Relaxed surfaces of ZnW2O6 (Pmn21)

Miller indices refer to the conventional cell with roughly a = 7.7 Å, b = 5.3 Å, c = 5.4 Å. A slab's termination, or an adsorbate's site, needn't be the most stable one. Unless it was free, the lattice is the bulk crystal's, which may come from another functional.

A (210) slab (36 O, 12 W and 6 Zn atoms), relaxed in r2SCAN+U with the first 20 atoms held:
54
Lattice="5.2215 0 0 0 12.9669 0 0 0 23.6961" pbc="T T F"
O 0.963 7.463 10.158
O 3.574 8.242 10.454
O 0.963 1.39 10.722
O 4.55 3.715 10.958
W 2.558 0.306 11.084
W 2.558 6.785 11.078
Zn 2.608 3.373 11.206
O 0.386 9.772 11.267
O 4.352 12.211 11.259
O 1.741 5.174 11.662
O 4.352 6.291 12.034
O 2.997 1.693 12.429
O 1.741 12.221 12.437
Zn 5.219 8.092 12.49
W 5.168 4.68 12.618
W 5.168 11.159 12.613
O 1.94 7.75 12.738
O 3.574 10.075 12.974
O 0.963 3.223 13.242
O 3.574 4.002 13.538
O 2.775 11.381 6.709
O 2.399 5.824 6.902
Zn 2.566 7.517 7.799
O 3.972 8.817 7.983
O 0.418 1.139 8.135
O 4.311 3.517 8.088
W 2.78 4.569 8.174
W 2.903 10.589 8.196
O 1.487 9.184 8.304
O 4.635 10.849 9.037
Zn 0.369 12.452 8.952
O 1.691 3.521 9.258
O 3.138 5.881 9.41
W 5.167 2.358 9.457
O 2.142 11.893 9.548
W 5.216 8.975 9.561
O 3.547 1.402 9.87
O 0.915 10.017 13.771
O 4.722 12.501 14.147
W 2.577 2.487 14.151
O 0.612 5.608 14.26
W 2.575 9.047 14.289
Zn 2.84 11.922 14.28
O 4.213 7.866 14.388
O 1.989 0.618 14.641
O 4.058 2.222 15.394
W 0.267 0.827 15.51
W 0.12 6.833 15.545
O 2.879 10.332 15.471
O 1.315 2.623 15.717
O 1.593 7.878 15.687
Zn 5.09 3.877 15.891
O 4.77 5.552 16.718
O 0.186 0.025 16.992

A (210) slab (36 O, 12 W and 6 Zn atoms), relaxed in r2SCAN+U with the first 20 atoms held:
54
Lattice="5.2215 0 0 0 12.9669 0 0 0 23.6961" pbc="T T F"
O 0.963 7.463 8.907
O 3.574 8.242 9.204
O 0.963 1.39 9.472
O 4.55 3.715 9.707
W 2.558 0.306 9.833
W 2.558 6.785 9.828
Zn 2.608 3.373 9.956
O 0.386 9.772 10.017
O 4.352 12.211 10.008
O 1.741 5.174 10.411
O 4.352 6.291 10.784
O 2.997 1.693 11.178
Zn 5.219 8.092 11.239
O 1.741 12.221 11.187
W 5.168 4.68 11.367
W 5.168 11.159 11.362
O 1.94 7.75 11.488
O 3.574 10.075 11.724
O 0.963 3.223 11.991
O 3.574 4.002 12.288
O 2.793 11.44 5.461
O 2.171 5.913 5.719
Zn 2.475 7.589 6.555
O 3.919 8.843 6.734
O 4.197 3.583 6.759
W 2.728 4.632 6.897
W 2.872 10.635 6.941
O 0.264 1.132 6.979
O 1.437 9.243 7.048
O 4.595 10.849 7.804
O 1.602 3.597 8.057
W 5.185 2.419 8.159
O 3.208 5.854 8.185
Zn 0.219 12.512 8.176
W 5.187 8.985 8.303
O 2.103 11.928 8.31
O 3.525 1.442 8.679
O 0.913 10.021 12.515
W 2.576 2.48 12.892
O 4.715 12.504 12.884
O 0.597 5.605 13.015
W 2.574 9.046 13.036
Zn 2.83 11.922 13.016
O 4.213 7.868 13.138
O 1.984 0.616 13.392
O 4.048 2.223 14.147
O 2.874 10.334 14.215
W 0.26 0.831 14.254
W 0.116 6.833 14.3
O 1.586 7.882 14.436
O 1.307 2.622 14.461
Zn 5.085 3.879 14.634
O 4.779 5.554 15.477
O 0.18 0.026 15.734

A (210) slab with H added as an adsorbate (1 H, 36 O, 12 W and 6 Zn atoms, net moment 1 μB), relaxed in r2SCAN+U with the first 17 atoms held:
55
Lattice="5.2215 0 0 0 12.9669 0 0 0 23.6961" pbc="T T F"
O 2.793 11.44 5.461
O 2.171 5.913 5.72
Zn 2.475 7.589 6.556
O 3.919 8.843 6.735
O 4.197 3.583 6.759
W 2.728 4.632 6.897
W 2.872 10.635 6.942
O 0.264 1.132 6.98
O 1.437 9.243 7.049
O 4.595 10.849 7.804
O 1.602 3.597 8.058
W 5.185 2.419 8.159
O 3.208 5.854 8.185
Zn 0.219 12.512 8.177
W 5.187 8.985 8.304
O 2.103 11.928 8.311
O 3.525 1.442 8.68
O 0.945 7.414 8.827
O 3.558 8.26 9.317
O 0.987 1.376 9.483
O 4.474 3.675 9.654
W 2.59 0.28 9.807
Zn 2.531 3.31 9.937
W 2.505 6.815 9.9
O 0.472 9.779 9.928
O 4.343 12.196 10.147
O 1.7 5.134 10.374
O 4.221 6.293 10.954
O 1.723 12.138 11.036
O 2.993 1.705 11.207
Zn 5.079 8.074 11.177
W 5.121 4.554 11.304
W 5.211 11.104 11.39
O 1.785 7.755 11.552
O 3.893 9.636 11.793
O 0.934 3.029 11.902
O 1.167 10.188 12.56
O 3.564 3.982 12.711
W 2.349 2.26 12.928
O 4.529 12.305 12.906
H 1.99 5.151 12.957
O 1.032 5.401 12.994
Zn 2.653 11.758 13.046
W 2.599 8.911 13.144
O 1.716 0.407 13.339
O 3.973 7.54 13.543
W 0.138 6.578 14.243
W 0.042 0.62 14.32
O 3.7 1.868 14.251
O 3.003 10.17 14.294
O 0.943 2.443 14.412
Zn 4.648 3.651 14.41
O 1.454 7.818 14.412
O 4.801 5.32 15.395
O 0.085 12.778 15.799

A (210) slab with H added as an adsorbate (1 H, 36 O, 12 W and 6 Zn atoms, net moment 1 μB), relaxed in r2SCAN+U with the first 17 atoms held:
55
Lattice="5.2215 0 0 0 12.9669 0 0 0 23.6961" pbc="T T F"
O 2.793 11.44 5.461
O 2.171 5.913 5.72
Zn 2.475 7.589 6.556
O 3.919 8.843 6.735
O 4.197 3.583 6.759
W 2.728 4.632 6.897
W 2.872 10.635 6.942
O 0.264 1.132 6.98
O 1.437 9.243 7.049
O 4.595 10.849 7.804
O 1.602 3.597 8.058
W 5.185 2.419 8.159
O 3.208 5.854 8.185
Zn 0.219 12.512 8.177
W 5.187 8.985 8.304
O 2.103 11.928 8.311
O 3.525 1.442 8.68
O 0.966 7.398 8.784
O 3.58 8.249 9.319
O 1.024 1.426 9.493
O 4.428 3.661 9.69
W 2.606 0.256 9.799
Zn 2.461 3.29 9.921
W 2.496 6.837 9.864
O 0.442 9.761 9.92
O 4.404 12.262 10.069
O 1.683 5.158 10.368
O 4.299 6.225 10.893
O 1.794 12.124 11.082
O 3.033 1.664 11.249
W 5.127 4.567 11.287
Zn 5.058 8.122 11.32
W 5.195 11.126 11.378
O 1.797 7.755 11.477
O 3.681 9.911 11.649
O 1.005 3.132 11.782
O 0.958 10.047 12.528
O 3.664 3.966 12.568
W 2.518 2.344 12.906
H 1.793 5.472 12.911
O 4.65 12.424 12.872
O 0.826 5.467 13.007
Zn 2.77 11.852 12.978
W 2.56 8.979 13.073
O 4.175 7.841 13.182
O 1.855 0.502 13.339
O 3.852 1.992 14.246
O 2.919 10.317 14.18
W 0.166 0.707 14.27
O 1.109 2.532 14.32
W 0.04 6.77 14.34
O 1.671 7.746 14.292
Zn 4.833 3.766 14.46
O 4.672 5.383 15.38
O 0.201 12.876 15.756

A (210) slab with H added as an adsorbate (1 H, 36 O, 12 W and 6 Zn atoms, net moment 1 μB), relaxed in r2SCAN+U with the first 17 atoms held:
55
Lattice="5.2215 0 0 0 12.9669 0 0 0 23.6961" pbc="T T F"
O 2.793 11.44 5.461
O 2.171 5.913 5.72
Zn 2.475 7.589 6.556
O 3.919 8.843 6.735
O 4.197 3.583 6.759
W 2.728 4.632 6.897
W 2.872 10.635 6.942
O 0.264 1.132 6.98
O 1.437 9.243 7.049
O 4.595 10.849 7.804
O 1.602 3.597 8.058
W 5.185 2.419 8.159
O 3.208 5.854 8.185
Zn 0.219 12.512 8.177
W 5.187 8.985 8.304
O 2.103 11.928 8.311
O 3.525 1.442 8.68
O 0.94 7.43 8.808
O 3.529 8.306 9.279
O 1.048 1.424 9.493
O 4.465 3.649 9.658
W 2.617 0.247 9.784
Zn 2.508 3.409 9.878
W 2.526 6.852 9.893
O 0.403 9.723 9.993
O 4.424 12.263 10.069
O 1.678 5.195 10.386
O 4.245 6.32 10.839
O 1.801 12.105 11.061
O 3.07 1.54 11.301
W 5.099 4.636 11.312
Zn 5.156 8.091 11.257
W 0.007 11.152 11.385
O 1.871 7.759 11.555
O 3.637 10.053 11.704
O 0.982 3.032 11.833
O 3.446 3.921 12.43
O 0.973 10.056 12.548
W 2.457 2.396 12.792
O 4.705 12.446 12.883
Zn 2.824 11.879 12.968
O 4.267 7.913 13.136
W 2.628 9.06 13.061
O 0.345 5.29 13.175
O 1.918 0.514 13.347
O 3.94 2.084 14.109
O 2.927 10.341 14.238
W 0.211 0.762 14.258
Zn 4.927 3.786 14.328
W 0.174 6.879 14.264
O 1.239 2.548 14.354
O 1.682 7.867 14.433
O 4.918 5.359 15.542
O 0.163 0 15.765
H 4.538 5.512 16.411

A (210) slab with H added as an adsorbate (1 H, 36 O, 12 W and 6 Zn atoms, net moment 1 μB), relaxed in r2SCAN+U with the first 17 atoms held:
55
Lattice="5.2215 0 0 0 12.9669 0 0 0 23.6961" pbc="T T F"
O 2.793 11.44 5.461
O 2.171 5.913 5.72
Zn 2.475 7.589 6.556
O 3.919 8.843 6.735
O 4.197 3.583 6.759
W 2.728 4.632 6.897
W 2.872 10.635 6.942
O 0.264 1.132 6.98
O 1.437 9.243 7.049
O 4.595 10.849 7.804
O 1.602 3.597 8.058
W 5.185 2.419 8.159
O 3.208 5.854 8.185
Zn 0.219 12.512 8.177
W 5.187 8.985 8.304
O 2.103 11.928 8.311
O 3.525 1.442 8.68
O 0.965 7.421 8.82
O 3.57 8.262 9.317
O 1.022 1.423 9.493
O 4.444 3.672 9.647
W 2.605 0.272 9.795
Zn 2.484 3.331 9.923
W 2.52 6.817 9.886
O 0.427 9.743 9.961
O 4.42 12.274 10.072
O 1.668 5.176 10.396
O 4.305 6.256 10.857
O 1.809 12.118 11.079
O 3.009 1.636 11.239
Zn 5.149 8.089 11.241
W 5.079 4.568 11.316
W 0.012 11.159 11.372
O 1.867 7.752 11.539
O 3.652 10.031 11.666
O 0.898 3.108 11.833
O 3.475 3.967 12.317
O 0.974 10.049 12.526
W 2.514 2.409 12.873
O 4.713 12.447 12.875
W 2.632 9.061 13.03
Zn 2.829 11.892 12.956
O 4.266 7.913 13.115
O 0.335 5.303 13.182
O 1.923 0.511 13.368
O 3.999 2.122 14.111
O 2.935 10.347 14.202
W 0.226 0.751 14.259
W 0.174 6.898 14.255
O 1.268 2.538 14.401
Zn 5.016 3.811 14.366
O 1.689 7.879 14.413
O 4.946 5.394 15.563
O 0.15 12.946 15.761
H 4.569 5.562 16.429

A (210) slab with H added as an adsorbate (1 H, 36 O, 12 W and 6 Zn atoms, net moment 1 μB), relaxed in r2SCAN+U with the first 17 atoms held:
55
Lattice="5.2215 0 0 0 12.9669 0 0 0 23.6961" pbc="T T F"
O 2.793 11.44 5.461
O 2.171 5.913 5.72
Zn 2.475 7.589 6.556
O 3.919 8.843 6.735
O 4.197 3.583 6.759
W 2.728 4.632 6.897
W 2.872 10.635 6.942
O 0.264 1.132 6.98
O 1.437 9.243 7.049
O 4.595 10.849 7.804
O 1.602 3.597 8.058
W 5.185 2.419 8.159
O 3.208 5.854 8.185
Zn 0.219 12.512 8.177
W 5.187 8.985 8.304
O 2.103 11.928 8.311
O 3.525 1.442 8.68
O 0.968 7.441 8.802
O 3.56 8.289 9.296
O 1.028 1.424 9.488
O 4.411 3.648 9.657
W 2.614 0.257 9.802
Zn 2.46 3.273 9.913
W 2.545 6.811 9.854
O 0.356 9.7 10.049
O 4.395 12.253 10.086
O 1.676 5.2 10.311
O 4.305 6.218 10.778
O 1.749 12.144 11.052
Zn 5.161 8.041 11.236
O 3.066 1.621 11.269
W 5.145 4.569 11.272
W 5.194 11.17 11.435
O 1.904 7.74 11.516
O 1.07 3.144 11.69
O 3.592 10.127 11.83
O 3.718 3.93 12.531
O 0.993 10.179 12.644
W 2.521 2.351 12.889
O 0.66 5.504 12.898
O 4.608 12.487 12.898
W 2.565 8.944 13
Zn 2.712 11.833 13.017
O 4.319 7.8 13.067
O 1.825 0.523 13.347
W 0.197 6.734 14.198
W 0.131 0.768 14.271
O 3.813 2.047 14.28
O 1.07 2.595 14.262
Zn 4.808 3.864 14.37
O 1.622 7.859 14.439
O 2.944 10.389 14.407
H 3.793 10.435 14.862
O 4.768 5.509 15.369
O 0.148 12.912 15.749

A (210) slab (36 O, 12 W and 6 Zn atoms), relaxed in r2SCAN+U with the first 17 atoms held:
54
Lattice="5.2215 0 0 0 12.9669 0 0 0 23.6961" pbc="T T F"
O 2.793 11.44 5.461
O 2.171 5.913 5.72
Zn 2.475 7.589 6.556
O 3.919 8.843 6.735
O 4.197 3.583 6.759
W 2.728 4.632 6.897
W 2.872 10.635 6.942
O 0.264 1.132 6.98
O 1.437 9.243 7.049
O 4.595 10.849 7.804
O 1.602 3.597 8.058
W 5.185 2.419 8.159
O 3.208 5.854 8.185
Zn 0.219 12.512 8.177
W 5.187 8.985 8.304
O 2.103 11.928 8.311
O 3.525 1.442 8.68
O 0.966 7.412 8.803
O 3.585 8.257 9.322
O 1.02 1.392 9.482
O 4.424 3.654 9.669
W 2.612 0.254 9.8
Zn 2.47 3.298 9.924
W 2.5 6.831 9.874
O 0.471 9.776 9.914
O 4.398 12.234 10.093
O 1.681 5.181 10.338
O 4.3 6.228 10.889
O 1.796 12.106 11.079
O 3.062 1.604 11.267
W 5.15 4.565 11.287
Zn 5.051 8.108 11.271
W 5.221 11.112 11.377
O 1.79 7.766 11.509
O 1.058 3.113 11.681
O 3.771 9.783 11.671
O 3.712 3.896 12.53
O 1.032 10.08 12.535
W 2.502 2.337 12.885
O 4.624 12.386 12.881
O 0.776 5.376 12.98
Zn 2.739 11.849 13.01
W 2.595 8.951 13.074
O 1.813 0.498 13.328
O 4.151 7.739 13.28
W 0.161 6.632 14.173
O 2.957 10.275 14.184
W 0.122 0.715 14.258
O 3.798 1.988 14.271
O 1.052 2.547 14.26
Zn 4.777 3.793 14.391
O 1.588 7.774 14.353
O 4.627 5.461 15.336
O 0.178 12.906 15.753
